Relaxed structures from a DFT study of Os on Al's site paired with one Al vacancy in OsAl (Pm-3m)

They can include metastable forms and reference structures, such as a clean host or a free molecule. Learned potentials proposed many of the starting structures, and made any amorphous part.

A periodic cell (Al52Os55), relaxed in r2SCAN:
107
Lattice="8.993 8.993 0 8.993 0 8.993 8.993 -8.993 0" pbc="T T T"
Al 8.986 -2.985 0.008
Al 11.989 -2.966 0.005
Al 6.035 -0.001 0.001
Al 8.998 0.006 0.005
Al 11.987 0.004 0.005
Al 14.956 0.001 0.005
Al 6.038 2.997 0
Al 9.001 2.989 0.003
Al 11.984 2.992 0.005
Al 14.975 3.004 0.009
Al 8.993 5.952 0
Al 11.991 5.956 0.002
Os 13.433 -4.564 1.427
Os 4.429 -1.432 1.43
Os 16.554 -1.443 1.426
Os 7.514 -4.517 1.482
Os 10.492 -4.546 1.5
Os 7.476 -1.508 1.498
Os 10.488 -1.508 1.502
Os 13.508 -1.518 1.5
Os 4.468 1.501 1.482
Os 7.481 1.501 1.506
Os 10.489 1.501 1.513
Os 13.498 1.502 1.502
Os 16.536 1.498 1.5
Os 7.482 4.508 1.501
Os 10.489 4.509 1.507
Os 13.498 4.514 1.499
Os 10.489 7.523 1.482
Al 10.457 -7.462 1.651
Al 5.987 -2.99 2.971
Al 8.985 -2.975 3.005
Al 11.991 -2.989 2.989
Al 14.985 -2.996 2.963
Al 6.007 -0.013 3.001
Al 8.973 -0.022 2.984
Al 12.011 -0.021 2.982
Al 14.979 -0.001 2.99
Al 6.008 3.007 3
Al 8.974 3.016 2.988
Al 12.012 3.016 2.984
Al 14.965 3.005 3.005
Al 8.983 5.982 2.999
Al 12.002 5.984 3
Al 12.064 -5.927 3.075
Al 17.916 -0.075 3.076
Al 17.898 3.085 3.081
Al 12.054 8.929 3.068
Os 10.489 1.5 4.437
Os 19.482 1.5 4.373
Os 13.513 -7.496 4.474
Os 10.49 -4.473 4.479
Os 13.518 -4.463 4.492
Os 16.481 -4.491 4.499
Os 7.492 -1.497 4.518
Os 10.492 -1.477 4.543
Os 13.489 -1.499 4.507
Os 16.453 -1.529 4.493
Os 19.486 -1.523 4.474
Os 7.513 1.497 4.533
Os 13.466 1.498 4.543
Os 16.463 1.5 4.479
Os 10.493 4.478 4.531
Os 13.486 4.498 4.518
Os 16.45 4.533 4.507
Os 13.512 7.47 4.501
Al 11.986 -6.002 5.969
Al 14.961 -5.973 5.976
Al 12.016 -3.02 5.98
Al 14.989 -3 6.028
Al 17.964 -2.972 5.976
Al 9.025 0.038 6.009
Al 11.963 0.027 6
Al 15.01 -0.026 5.981
Al 17.992 0.004 5.969
Al 20.976 0.008 5.971
Al 9.006 2.985 5.987
Al 11.95 2.965 6.009
Al 15.008 3.014 5.981
Al 17.994 2.989 5.969
Al 12 6.009 5.992
Al 14.982 6 6.019
Al 17.97 5.974 5.981
Al 14.973 8.982 5.991
Os 16.459 -7.502 7.487
Os 13.49 -4.494 7.489
Os 16.516 -4.527 7.488
Os 19.492 -4.469 7.488
Os 10.494 -1.524 7.495
Os 16.484 -1.5 7.489
Os 19.481 -1.492 7.483
Os 22.488 -1.505 7.485
Os 13.437 -1.448 7.523
Os 13.513 1.496 7.495
Os 16.491 1.499 7.479
Os 19.484 1.499 7.476
Os 22.476 1.502 7.483
Os 13.459 4.45 7.516
Os 16.485 4.498 7.482
Os 19.484 4.492 7.48
Os 16.532 7.523 7.516
Al 18.018 -6.028 8.909
Os 9.137 0.148 8.877
Os 11.829 0.162 8.907
Os 11.842 2.853 8.88
Al 14.984 -2.994 8.98
Al 14.989 5.993 8.983

A periodic cell (Al52Os55), relaxed in r2SCAN:
107
Lattice="8.993 8.993 0 8.993 0 8.993 8.993 -8.993 0" pbc="T T T"
Os 4.398 -1.442 1.441
Os 4.398 1.444 1.442
Os 10.554 -7.493 1.498
Os 7.481 -4.496 1.499
Os 10.488 -4.507 1.509
Os 13.496 -4.492 1.493
Os 7.49 -1.496 1.495
Os 10.489 -1.508 1.506
Os 13.489 -1.501 1.5
Os 16.508 -1.481 1.479
Os 7.49 1.498 1.496
Os 10.489 1.51 1.507
Os 13.489 1.502 1.5
Os 16.506 1.483 1.481
Os 7.481 4.498 1.499
Os 10.488 4.507 1.509
Os 13.495 4.494 1.493
Os 10.554 7.496 1.496
Al 12.025 -5.961 3.029
Al 5.967 -2.959 2.958
Al 8.98 -2.999 2.998
Al 11.993 -3 2.999
Al 14.991 -2.992 2.99
Al 17.981 -2.99 2.988
Al 5.979 0.001 2.976
Al 8.993 0.001 2.997
Al 11.981 0.001 2.992
Al 14.99 0 2.985
Al 17.979 0 3.015
Al 20.981 0 3.045
Al 5.967 2.961 2.959
Al 8.98 3.001 2.998
Al 11.993 3.002 2.999
Al 14.99 2.994 2.991
Al 17.98 2.992 2.989
Al 12.024 5.964 3.028
Os 13.495 -7.497 4.498
Os 10.477 -4.495 4.495
Os 13.521 -4.495 4.495
Os 16.468 -4.495 4.494
Os 7.482 -1.501 4.495
Os 10.488 -1.51 4.505
Os 13.495 -1.494 4.491
Os 16.475 -1.501 4.494
Os 19.481 -1.51 4.484
Os 7.481 1.502 4.495
Os 10.488 1.511 4.505
Os 13.495 1.496 4.49
Os 16.474 1.502 4.494
Os 19.481 1.511 4.484
Os 10.477 4.498 4.494
Os 13.521 4.498 4.494
Os 16.468 4.498 4.495
Os 13.495 7.499 4.498
Al 11.989 0 5.944
Al 11.993 -5.991 5.989
Al 14.99 -5.999 5.998
Al 17.98 -6.001 6
Al 12.024 -3.03 5.961
Al 14.96 -2.959 6.031
Al 17.973 -2.999 5.991
Al 8.986 0 5.974
Al 14.972 0.001 6.013
Al 17.986 0.001 5.992
Al 20.974 0.001 5.997
Al 23.983 0 6.004
Al 12.025 3.032 5.959
Al 14.96 2.961 6.03
Al 17.973 3.001 5.991
Al 11.993 5.992 5.99
Al 14.991 6.001 5.999
Al 17.981 6.003 6.001
Os 16.507 -7.51 7.508
Os 13.495 -4.499 7.496
Os 16.474 -4.496 7.49
Os 19.481 -4.507 7.48
Os 10.554 -1.497 7.494
Os 16.483 -1.496 7.494
Os 19.482 -1.508 7.482
Os 22.482 -1.501 7.489
Os 13.391 -1.443 7.548
Os 13.391 1.444 7.547
Os 10.555 1.5 7.491
Os 16.483 1.498 7.494
Os 19.482 1.51 7.482
Os 22.482 1.502 7.489
Os 13.495 4.501 7.496
Os 16.474 4.498 7.49
Os 19.481 4.507 7.48
Os 16.508 7.512 7.51
Al 17.979 -5.975 8.991
Al 20.982 -5.946 8.991
Al 14.972 -2.977 8.991
Al 17.986 -2.998 8.991
Al 20.974 -2.994 8.991
Al 23.983 -2.986 8.991
Os 9.22 0.006 8.991
Al 15 0.001 8.991
Al 17.999 0.001 8.991
Al 20.972 0.001 8.991
Al 23.962 0.001 8.991
Al 14.972 2.979 8.991
Al 17.986 2.999 8.991
Al 20.974 2.995 8.991
Al 23.983 2.988 8.991
Al 20.981 5.947 8.991
Al 17.98 5.977 8.991

A periodic cell (Al52Os55), relaxed in r2SCAN:
107
Lattice="8.993 8.993 0 8.993 0 8.993 8.993 -8.993 0" pbc="T T T"
Al 9.002 -5.998 0.002
Al 11.955 -5.998 0.002
Os 9.173 -8.823 0.141
Os 2.791 0.17 0.141
Os 7.505 -4.523 1.48
Os 13.452 -4.522 1.48
Os 10.479 -4.439 1.479
Os 4.46 -1.488 1.479
Os 7.473 -1.49 1.487
Os 10.479 -1.489 1.481
Os 13.485 -1.489 1.487
Os 16.497 -1.489 1.479
Os 4.482 1.507 1.478
Os 7.476 1.517 1.488
Os 10.479 1.514 1.486
Os 13.482 1.517 1.489
Os 16.475 1.507 1.478
Os 7.468 4.507 1.483
Os 10.479 4.508 1.49
Os 13.489 4.507 1.483
Os 10.479 7.438 1.515
Al 11.955 -8.962 2.966
Al 9.019 -5.989 2.976
Al 11.939 -5.989 2.976
Al 14.99 -5.962 3.002
Al 6.003 -2.997 2.974
Al 8.967 -2.976 2.99
Al 11.99 -2.976 2.99
Al 14.955 -2.997 2.974
Al 17.935 -3.025 3.009
Al 5.99 -0.001 2.983
Al 8.983 0.013 2.976
Al 11.974 0.012 2.976
Al 14.968 -0.001 2.983
Al 17.995 0.031 2.966
Al 8.978 3.013 2.985
Al 11.98 3.013 2.985
Al 14.96 3.031 3.002
Al 12.016 5.967 3.009
Os 13.452 -7.484 4.442
Os 19.472 -1.476 4.429
Os 16.498 1.509 4.442
Os 10.479 -4.489 4.476
Os 13.468 -4.481 4.484
Os 16.453 -4.467 4.497
Os 7.477 -1.488 4.49
Os 10.479 -1.491 4.49
Os 13.48 -1.488 4.49
Os 16.466 -1.488 4.47
Os 7.468 1.512 4.479
Os 10.479 1.518 4.48
Os 13.489 1.512 4.479
Os 19.471 1.508 4.526
Os 10.479 4.517 4.488
Os 13.498 4.526 4.497
Os 16.483 4.512 4.484
Os 13.485 7.505 4.469
Al 17.934 -5.955 5.939
Al 8.974 0.013 5.94
Al 11.983 0.013 5.94
Al 12.016 3.038 5.939
Al 14.978 -8.977 5.985
Al 11.99 -5.975 5.988
Al 14.955 -5.99 5.967
Al 8.973 -2.98 5.984
Al 11.984 -2.98 5.984
Al 14.952 -2.961 6.003
Al 17.986 -2.976 5.989
Al 20.957 -2.976 5.989
Al 14.972 0.016 5.985
Al 17.957 -0.009 5.987
Al 20.986 -0.009 5.987
Al 14.996 3.003 5.967
Al 17.96 3.018 5.988
Al 14.999 6.032 6.003
Os 10.479 1.544 7.41
Os 16.497 -7.485 7.476
Os 13.48 -4.475 7.477
Os 16.466 -4.495 7.477
Os 19.472 -4.536 7.489
Os 10.479 -1.462 7.503
Os 16.453 -1.494 7.471
Os 19.472 -1.485 7.479
Os 22.49 -1.493 7.471
Os 13.454 1.508 7.476
Os 16.466 1.516 7.475
Os 19.472 1.509 7.476
Os 22.477 1.516 7.475
Os 13.485 4.498 7.476
Os 16.47 4.518 7.476
Os 19.472 4.518 7.474
Os 13.383 -1.406 7.558
Os 16.567 7.587 7.558
Al 14.968 -5.981 8.964
Al 14.972 -2.979 8.98
Al 17.957 -2.977 8.955
Al 20.987 -2.977 8.955
Al 23.971 -2.979 8.98
Al 14.995 0.014 8.979
Al 17.97 0.012 8.976
Al 20.973 0.012 8.976
Al 23.948 0.014 8.979
Al 14.983 3.012 8.964
Al 17.976 3.005 8.977
Al 20.967 3.004 8.977
Al 17.967 5.968 8.978
Al 20.976 5.968 8.978
